Relaxed surfaces of ZnSnAsP (Cc)

Miller indices refer to the conventional cell with roughly a = 8.1 Å, b = 8.1 Å, c = 7.0 Å, beta = 125.2°. A slab's termination, or an adsorbate's site, needn't be the most stable one. Unless it was free, the lattice is the bulk crystal's, which may come from another functional.

A (010) slab (6 As, 6 P, 6 Sn and 6 Zn atoms), relaxed in r2SCAN+rVV10:
24
Lattice="7.0318 0 0 -2.3564 6.6254 0 0 0 24.6387" pbc="T T F"
P 4.212 3.374 7.002
As -0.587 6.524 7.021
Sn 2.09 2.396 7.647
Zn 4.273 5.567 7.751
Zn 5.103 2.506 9.034
P 5.258 0.136 9.217
Sn 0.536 5.857 9.283
As 0.4 3.257 9.391
As 3.983 3.295 11.141
Sn 4.041 5.902 11.319
P 1.753 0.118 11.379
Zn 1.668 2.482 11.406
Zn 0.49 5.795 13.233
Sn 5.219 2.589 13.32
P 0.575 3.431 13.26
As 2.805 6.608 13.498
As -0.778 6.569 15.248
Sn 1.714 2.544 15.356
P 4.08 3.449 15.422
Zn 3.925 5.819 15.605
Zn 5.452 2.254 16.888
Sn 0.912 5.709 16.992
P 5.39 0.061 17.637
As 0.591 3.212 17.617

A (010) slab (6 As, 6 P, 6 Sn and 6 Zn atoms), relaxed in r2SCAN+rVV10:
24
Lattice="7.0318 0 0 -2.3564 6.6254 0 0 0 24.58" pbc="T T F"
As 2.985 6.49 6.91
P 0.643 3.352 7.092
Sn 5.495 2.264 7.66
Zn 0.873 5.627 7.674
Sn 1.738 2.554 9.214
Zn 3.904 5.879 9.159
As -0.748 6.582 9.19
P 4.078 3.495 9.307
P 5.237 0.127 11.133
Zn 5.177 2.505 11.2
As 0.469 3.28 11.393
Sn 0.511 5.889 11.366
As 3.985 3.28 13.187
Sn 4.027 5.889 13.214
P 1.721 0.127 13.447
Zn 1.661 2.505 13.38
P 0.562 3.495 15.273
Sn 5.254 2.554 15.366
Zn 0.388 5.879 15.421
As 2.768 6.582 15.39
Sn 1.979 2.264 16.92
Zn 4.389 5.627 16.906
P 4.159 3.352 17.488
As -0.531 6.49 17.67

A (11-1) slab (6 As, 6 P, 6 Sn and 6 Zn atoms), relaxed in r2SCAN+rVV10 with the first 10 atoms held:
24
Lattice="5.734 0 0 -2.867 6.421 0 0 0 29.0772" pbc="T T F"
Zn 4.278 2.613 11.676
As -0.012 0.709 12.271
Sn 1.381 5.133 13.055
As 3.012 3.21 13.694
Sn 1.418 1.266 14.371
P -0.012 5.731 15.075
Zn -1.34 3.852 15.627
P -0.123 1.93 16.259
Zn 4.279 0.053 16.807
As 2.855 4.57 17.401
As -0.495 3.779 7.492
As -2.255 5.428 8.265
Sn 4.608 1.386 8.381
Sn 1.502 3.94 9.255
P 2.742 1.873 10.014
Zn -1.37 6.332 10.425
P -0.102 4.504 11.18
Sn 1.39 2.565 18.15
As 3 0.628 18.876
Sn -1.522 5.135 19.546
P -0.076 3.112 20.206
Zn 4.71 0.972 20.548
Zn 1.502 4.336 21.227
P 3.072 5.815 21.716

A (110) slab (6 As, 6 P, 6 Sn and 6 Zn atoms), relaxed in r2SCAN+rVV10 with the first 10 atoms held:
24
Lattice="5.734 0 0 -2.8668 6.4209 0 0 0 28.9355" pbc="T T F"
Zn -1.455 5.09 11.534
As 0.145 0.64 12.271
Zn 1.527 2.571 12.92
As -0.012 4.42 13.413
Sn 4.285 0.013 14.231
P 2.744 1.92 14.836
Sn -1.486 3.847 15.48
P 2.855 5.82 16.218
Zn 1.412 1.229 16.665
As 0.145 3.2 17.401
As 3.489 3.714 7.155
As -0.357 2.117 8.086
Zn -1.639 5.839 8.115
Sn 1.52 3.806 9.004
P 0.001 5.799 9.723
Sn 4.271 1.391 10.364
P 2.806 3.277 11.109
Zn 1.464 5.203 18.047
As 2.73 0.535 18.623
Sn 4.269 2.491 19.347
P 2.861 4.576 19.862
Zn 1.294 3.426 20.973
Sn -1.315 6.362 21.008
P -0.217 1.864 21.457

A (130) slab (10 As, 10 P, 10 Sn and 10 Zn atoms), relaxed in r2SCAN+rVV10 with the first 15 atoms held:
40
Lattice="7.0318 0 0 -0.0187 10.7335 0 0 0 26.5437" pbc="T T F"
As 2.863 6.405 11.242
Sn 1.781 1.964 11.471
P 4.151 2.727 11.895
Sn 2.94 8.845 12.146
P 5.31 9.687 12.377
Zn 4.063 4.915 12.792
As 6.379 5.723 12.913
Zn 5.241 1.144 13.266
As 0.525 1.806 13.745
Sn 6.456 8.099 13.974
P 1.794 8.862 14.398
Sn 0.602 4.246 14.648
P 2.972 5.088 14.879
Zn 1.725 0.316 15.295
As 4.041 1.124 15.416
Sn 0.385 8.31 7.194
P 2.936 8.128 7.274
As 4.241 4.239 7.704
As 5.513 0.283 8.375
Zn 2.13 3.766 8.515
Zn 3.353 10.003 8.601
Sn 4.083 6.614 8.912
P 6.467 7.322 9.374
Sn 5.198 2.558 9.54
P 0.482 3.581 10.016
Zn 6.285 9.565 10.203
As 1.666 10.327 10.393
Zn 0.547 5.841 10.765
Zn 2.781 7.26 15.868
As 5.16 7.916 16.298
Sn 4.111 3.451 16.556
P 6.556 4.298 16.975
Sn 5.13 10.39 17.168
P 0.454 0.501 17.338
Zn 6.893 6.625 17.391
Zn 0.961 2.69 17.91
As 2.013 7.128 18.304
Sn 1.943 9.65 18.446
As 3.156 2.725 18.96
P 3.806 0.462 19.25

A (20-1) slab (6 As, 6 P, 6 Sn and 6 Zn atoms), relaxed in r2SCAN+rVV10 with the first 8 atoms held:
24
Lattice="7.032 0 0 -2.3562 6.6255 0 0 0 24.6055" pbc="T T F"
As 2.991 1.747 11.194
Zn 5.317 2.551 11.238
Sn 0.56 5.776 11.336
P 5.22 4.906 11.384
As 6.378 1.566 13.222
Zn 4.045 5.73 13.265
Sn 1.768 2.506 13.364
P 1.793 5.033 13.411
P 2.766 1.706 7.016
As 5.192 5.114 7.02
Sn 4.909 2.62 7.689
Zn 0.301 6.131 7.681
Zn 1.804 2.392 9.096
As 1.693 4.861 9.18
P -0.476 1.733 9.343
Sn 4.108 5.83 9.292
As -1.64 5.08 15.246
P 2.88 1.579 15.439
Sn 5.236 2.49 15.402
Zn 0.732 5.82 15.414
Zn 1.442 2.708 16.896
Sn 3.715 5.977 16.986
P 6.386 1.772 17.52
As 1.496 5.004 17.658

A (001) slab (12 As, 12 P, 12 Sn and 12 Zn atoms), relaxed in r2SCAN+rVV10 with the first 28 atoms held:
48
Lattice="5.734 0 0 -0.0004 11.4681 0 0 0 31.5161" pbc="T T F"
Sn 1.381 5.719 11.449
Sn 1.381 11.453 11.449
Zn 4.394 2.845 11.451
Zn 4.394 8.579 11.451
As 2.855 1.578 12.885
P 5.722 4.178 12.885
As 2.855 7.312 12.885
P 5.721 9.912 12.885
Zn 1.411 2.961 14.323
Sn 4.285 5.682 14.321
Zn 1.411 8.695 14.323
Sn 4.285 11.416 14.321
As 0.145 1.421 15.758
P 2.744 4.288 15.758
As 0.145 7.155 15.758
P 2.744 10.022 15.758
Sn 4.248 2.852 17.194
Zn 1.527 5.712 17.196
Sn 4.248 8.586 17.194
Zn 1.527 11.446 17.196
P 2.855 1.311 18.631
As 5.722 4.445 18.631
P 2.855 7.045 18.631
As 5.722 10.18 18.631
Zn 4.279 0.094 20.069
Sn 1.418 2.815 20.067
Zn 4.278 5.828 20.069
Sn 1.418 8.549 20.067
As 5.078 9.462 7.006
P 3.458 7.713 7.097
Sn 1.436 8.581 8.437
Sn 2.111 2.13 8.632
Zn 4.014 6.26 8.815
Zn 4.689 11.103 8.773
P 5.69 1.443 9.925
As 2.973 4.308 9.901
P 0.003 7.202 10.043
As 2.929 10.035 10.035
As 2.883 4.331 21.468
P 5.686 7.165 21.484
P 5.625 1.468 21.592
As 2.912 10.08 21.617
Zn 4.658 3.311 22.723
Zn 3.976 8.154 22.722
Sn 0.641 10.829 22.869
Sn 1.364 5.743 23.075
P 5.114 4.831 24.42
As 3.49 6.577 24.508

A (021) slab (8 As, 8 P, 8 Sn and 8 Zn atoms), relaxed in r2SCAN+rVV10 with the first 16 atoms held:
32
Lattice="7.032 0 0 -0.0002 8.109 0 0 0 25.203" pbc="T T F"
Sn 0.578 1.062 10.54
Zn 0.642 5.018 10.453
Sn 4.124 7.144 10.497
Zn 4.063 2.99 10.586
P 1.812 3.136 11.283
As 5.347 4.974 11.256
P 5.238 1.109 11.411
As 1.703 7.002 11.437
Zn 5.336 0.963 13.766
Sn 1.786 3.089 13.81
Sn 5.272 5.116 13.853
Zn 1.725 7.045 13.899
As 3.009 0.92 14.569
P 6.506 7.191 14.596
P 2.9 5.164 14.723
As 6.397 2.947 14.75
Sn 2.893 5.244 6.736
Sn 6.467 3.213 7.051
Zn 3.08 1.135 7.761
Zn 6.441 7.056 7.796
As 0.656 1.022 7.916
P 4.141 7.202 7.977
As 4.083 3.252 8.107
P 0.678 5.165 8.102
As 0.209 4.057 16.969
Zn 2.795 4.503 16.987
Sn 6.139 6.572 17.05
Sn 2.599 0.524 17.231
Zn 6.013 2.089 17.805
P 3.783 2.598 17.854
As 3.756 6.481 18.147
P 0.324 0.274 18.306

A (22-1) slab (8 As, 8 P, 8 Sn and 8 Zn atoms), relaxed in r2SCAN+rVV10 with the first 12 atoms held:
32
Lattice="5.734 0 0 0.0003 11.4906 0 0 0 25.6391" pbc="T T F"
As 5.722 1.436 11.28
As 3.012 4.309 11.437
P 2.744 10.054 11.437
P 5.722 7.182 11.548
Zn 1.411 8.619 12.765
Sn 4.248 0 12.874
Sn 1.418 2.872 12.911
Zn 4.394 5.747 12.881
As 2.855 7.181 14.147
P 5.611 4.309 14.304
As 0.145 10.054 14.304
P 2.855 1.436 14.415
Sn 1.324 2.67 6.835
Sn 4.957 0.669 7.726
Zn 4.287 5.703 8.099
As 2.681 7.365 8.308
As 0.248 9.917 8.409
P 0.045 4.145 8.622
P 2.783 1.463 8.663
Zn 4.226 2.872 9.936
Sn 1.421 5.786 10.011
Sn 4.303 8.666 9.996
Zn 1.528 11.418 9.976
Zn 4.413 2.802 15.69
Sn 1.363 5.701 15.775
Sn 4.293 8.599 15.803
Zn 1.732 11.293 15.836
As 0.773 1.965 16.757
As 2.393 3.578 17.073
P 5.614 7.042 17.34
P 3.086 10.154 17.358
Zn 1.473 8.629 17.497

A (22-3) slab (12 As, 12 P, 12 Sn and 12 Zn atoms), relaxed in r2SCAN+rVV10 with the first 16 atoms held:
48
Lattice="5.734 0 0 -0.0002 16.2344 0 0 0 24.6157" pbc="T T F"
As 5.722 0.106 11.199
Zn 4.278 2.1 11.236
P 5.611 4.054 11.31
Zn 4.394 6.077 11.318
Sn 4.285 10.113 11.338
As 0.145 12.171 11.31
Sn 4.248 14.198 11.312
P 5.722 8.034 11.388
As 2.855 6.198 13.228
As 3.012 2.028 13.339
Sn 1.381 4.055 13.341
Zn 1.411 8.192 13.265
P 2.744 10.146 13.339
Zn 1.527 12.169 13.347
P 2.855 14.126 13.417
Sn 1.418 16.205 13.367
As 0.137 4.117 6.989
P 0.114 8.134 7.037
P 0.179 12.065 7.044
As 0.204 16.186 7.02
Zn 4.712 6.219 7.608
Zn 4.776 10.098 7.638
Sn 4.586 2.019 7.718
Sn 4.68 14.022 7.703
As 2.856 10.26 9.15
Zn 1.358 12.21 9.126
Sn 1.322 8.139 9.195
Zn 1.486 16.185 9.226
Sn 1.418 4.079 9.292
As 2.993 6.124 9.291
P 2.726 14.176 9.272
P 2.778 1.927 9.398
As 5.636 12.294 15.211
P 5.6 0.032 15.376
As 0.141 8.062 15.367
Sn 4.259 10.069 15.376
Zn 4.248 14.321 15.35
Zn 4.31 2.057 15.485
P 5.711 3.967 15.452
Sn 4.224 6.032 15.485
Zn 1.798 4.163 16.93
Sn 1.761 12.143 16.946
Sn 1.798 0.141 16.979
Zn 1.906 8.035 17.029
P 2.956 6.063 17.605
P 2.983 10.082 17.566
As 3.106 14.226 17.618
As 3.059 2.189 17.655

A (221) slab (12 As, 12 P, 12 Sn and 12 Zn atoms), relaxed in r2SCAN+rVV10 with the first 16 atoms held:
48
Lattice="5.734 0 0 0.0007 16.2341 0 0 0 24.6157" pbc="T T F"
As 5.722 1.927 11.199
Zn 1.412 12.11 11.234
Zn 1.527 0.016 11.316
Sn 1.418 4.095 11.338
P 5.611 6.096 11.31
Sn 1.381 8.128 11.312
As 0.145 14.213 11.31
P 5.722 10.233 11.388
As 2.855 12.069 13.228
P 2.744 0.005 13.339
Sn 4.248 2.036 13.341
Zn 4.279 6.019 13.263
As 3.012 8.121 13.339
Zn 4.394 10.159 13.345
P 2.855 4.141 13.417
Sn 4.286 14.238 13.368
As 5.589 10.181 6.952
As 5.608 14.152 6.991
P 5.547 2.083 7.075
P 5.491 6.19 7.05
Zn 0.952 8.131 7.613
Sn 1.075 0.064 7.743
Sn 0.991 4.222 7.677
Zn 1.1 12.098 7.689
As 2.854 8.016 9.148
Zn 4.299 2.003 9.16
Zn 4.452 6.144 9.216
Sn 4.352 10.168 9.206
As 3.029 4.096 9.267
P 2.766 12.156 9.297
Sn 4.26 14.166 9.257
P 2.927 0.099 9.385
As 0.069 5.982 15.224
As 0.154 1.994 15.384
Zn 1.536 4.03 15.412
Sn 1.422 8.217 15.412
P 5.622 10.191 15.361
Zn 1.499 16.123 15.393
Sn 1.454 12.194 15.476
P 5.733 14.288 15.452
Sn 3.902 6.077 16.924
Zn 3.914 10.18 16.945
Sn 3.871 1.921 17.006
Zn 3.931 14.15 16.954
P 2.646 4.044 17.566
P 2.76 8.183 17.566
As 2.61 16.093 17.648
As 2.754 12.159 17.691

A (111) slab (16 As, 16 P, 16 Sn and 16 Zn atoms), relaxed in r2SCAN+rVV10 with the first 22 atoms held:
64
Lattice="5.734 0 0 0.0009 20.6866 0 0 0 27.0201" pbc="T T F"
Zn 4.394 5.594 11.524
Zn 1.528 15.938 11.524
As 3.012 3.595 11.918
As 0.145 13.939 11.918
Zn 4.278 1.519 12.256
Zn 1.412 11.862 12.256
P 5.722 10.051 12.775
P 2.855 20.394 12.775
Sn 1.381 7.972 13.114
Sn 4.249 18.315 13.114
P 5.611 5.98 13.51
P 2.745 16.323 13.51
Sn 1.418 4.023 13.931
Sn 4.286 14.366 13.931
As 5.722 1.869 14.219
As 2.855 12.213 14.219
Zn 1.527 0.019 14.709
Zn 4.394 10.362 14.709
As 3.012 8.364 15.103
As 0.146 18.707 15.103
Zn 4.279 6.287 15.441
Zn 1.412 16.63 15.441
P 0.608 17.746 7.499
As 2.651 2.893 7.664
As 5.692 13.177 7.693
Sn 3.576 5.417 8.119
Sn 1.178 15.437 8.149
As 2.398 19.098 8.253
As 5.589 9.223 8.39
Zn 4.224 1.61 8.779
Zn 1.125 11.257 8.751
Zn 4.317 17.642 8.981
Zn 1.072 7.419 9.387
P 5.7 5.31 9.527
P 3.091 15.689 9.691
Sn 1.362 3.234 9.928
Sn 4.289 13.504 9.896
P 2.782 11.543 10.347
P 5.706 1.152 10.408
Sn 4.369 9.59 10.642
Sn 1.52 19.773 10.659
As 2.874 7.464 11.022
As 5.657 17.782 11.053
P 2.789 4.48 15.95
P 0.008 14.799 15.964
Sn 4.357 2.57 16.382
Sn 1.475 12.753 16.398
P 2.836 0.479 16.618
P 5.637 10.787 16.679
Sn 1.448 8.868 17.131
Sn 4.249 19.107 17.099
As 0.24 6.604 17.282
As 2.827 16.954 17.51
Zn 4.052 14.786 17.581
Zn 1.538 4.603 17.997
Zn 1.343 20.616 18.201
Zn 3.941 10.988 18.264
As 2.742 13.081 18.632
As 5.269 3.238 18.76
Sn 3.995 6.9 18.857
Sn 0.609 16.942 18.947
P 2.846 9.11 19.23
P 5.538 19.411 19.257
P 3.477 4.57 19.534

A (110) slab (12 As, 12 P, 12 Sn and 12 Zn atoms), relaxed in r2SCAN+rVV10 with the first 24 atoms held:
48
Lattice="7.0318 0 0 -2.3564 10.4717 0 0 0 30.4089" pbc="T T F"
P 4.151 1.3 11.823
P -0.543 6.536 11.823
Zn 0.547 4.49 12.271
Zn 2.885 9.726 12.271
As 2.863 4.843 13.007
As -1.831 10.079 13.007
Zn 4.063 2.793 13.657
Zn -0.631 8.029 13.657
As -0.653 3.445 14.15
As 1.685 8.681 14.15
Sn 0.602 1.318 14.968
Sn 2.94 6.554 14.968
P 2.972 1.947 15.573
P 5.31 7.183 15.573
Sn -0.576 5.024 16.217
Sn 1.762 10.26 16.217
P 6.488 0.256 16.954
P 1.794 5.492 16.954
Zn 2.885 3.446 17.401
Zn -1.809 8.682 17.401
As 5.201 3.799 18.138
As 0.507 9.035 18.138
Zn 6.401 1.749 18.788
Zn 1.706 6.985 18.788
As 5.515 0.944 7.588
Zn 3.443 0.046 8.021
As 4.164 4.694 8.846
Zn 3.889 9.528 8.909
As -0.669 9.405 9.059
Zn 1.826 4.413 9.26
Sn 5.174 2.416 9.749
Sn 0.687 7.086 9.658
P 0.551 2.923 10.452
P 2.882 8.176 10.487
Sn 1.805 0.75 11.063
Sn 4.161 6.071 11.085
As 1.659 2.46 19.18
As 4.097 7.54 19.325
Sn 2.792 0.339 20.04
Sn 5.484 5.444 20.204
P 5.155 0.897 20.65
P 0.769 6.166 20.845
Sn 4.341 9.489 20.984
Sn 1.928 3.937 21.305
Zn 5.634 2.631 22.117
P 4.267 4.501 22.2
P 1.543 0.067 22.318
As 0.827 2.182 23.034
